Relaxed point defects in VS (P63/mmc)

Each is one defect in a periodic cell, named by the atoms that it adds and removes. Nearby atoms may have rearranged, and its site needn't be the most stable one. Unless it was free, the lattice is the bulk crystal's, which may come from another functional.

One V vacancy (S32V31, net moment 1.6 μB), relaxed in r2SCAN:
63
Lattice="6.9659 -6.1554 5.8476 13.9318 0 11.6951 0 0 11.6951" pbc="T T T"
S 3.424 -2.044 4.414
V 5.17 -3.128 5.848
V 0.086 0 5.848
V 3.562 0 5.848
S 6.909 -4.125 7.336
S 1.796 -1.032 7.322
S 5.293 -1.049 7.304
V 7.051 -6.153 8.649
V 5.169 -3.082 8.749
V 8.604 -3.065 8.781
V 0.085 -0.002 8.894
S 8.762 -5.123 10.22
S 3.416 -2.031 10.22
S 6.888 -2.02 10.237
S 10.384 -2.02 10.228
V 5.14 -3.085 11.689
V 8.612 -3.081 11.688
V 12.136 -3.028 11.695
V 3.549 0 11.695
V 7.051 0 11.695
V 10.557 0 11.695
S 10.39 -4.111 13.128
S 6.899 -4.143 13.169
S 13.862 -4.106 13.165
S 5.293 -1.061 13.155
S 8.778 -1.055 13.152
S 1.814 -1.048 13.162
S 12.253 -1.033 13.177
V 10.534 -6.123 14.624
V 14.016 -6.145 14.617
V 5.116 -3.112 14.627
V 8.646 -3.1 14.623
V 15.612 -3.056 14.615
V 12.082 -3.043 14.611
V 3.568 -0.033 14.614
V 7.05 -0.011 14.621
V 10.528 -0.029 14.628
S 8.78 -5.107 16.076
S 12.259 -5.095 16.083
S 15.743 -5.1 16.085
S 6.896 -2.049 16.072
S 10.365 -2.04 16.106
S 13.865 -2.013 16.069
V 12.106 -3.071 17.549
V 15.578 -3.075 17.55
V 7.047 0 17.543
V 10.535 0 17.543
V 8.596 -3.106 17.557
S 10.382 -4.124 19.017
S 13.853 -4.136 19.001
S 17.349 -4.135 19.01
S 8.772 -1.048 19
S 12.271 -1.039 19.017
V 12.135 -3.073 20.488
V 15.57 -3.09 20.457
S 12.259 -5.107 21.934
S 15.738 -5.107 21.933
S 19.237 -5.117 21.915
S 13.875 -2.03 21.901
V 15.562 -3.05 23.376
S 17.331 -4.116 24.827
V 17.494 -6.127 26.305
S 19.219 -5.122 27.756
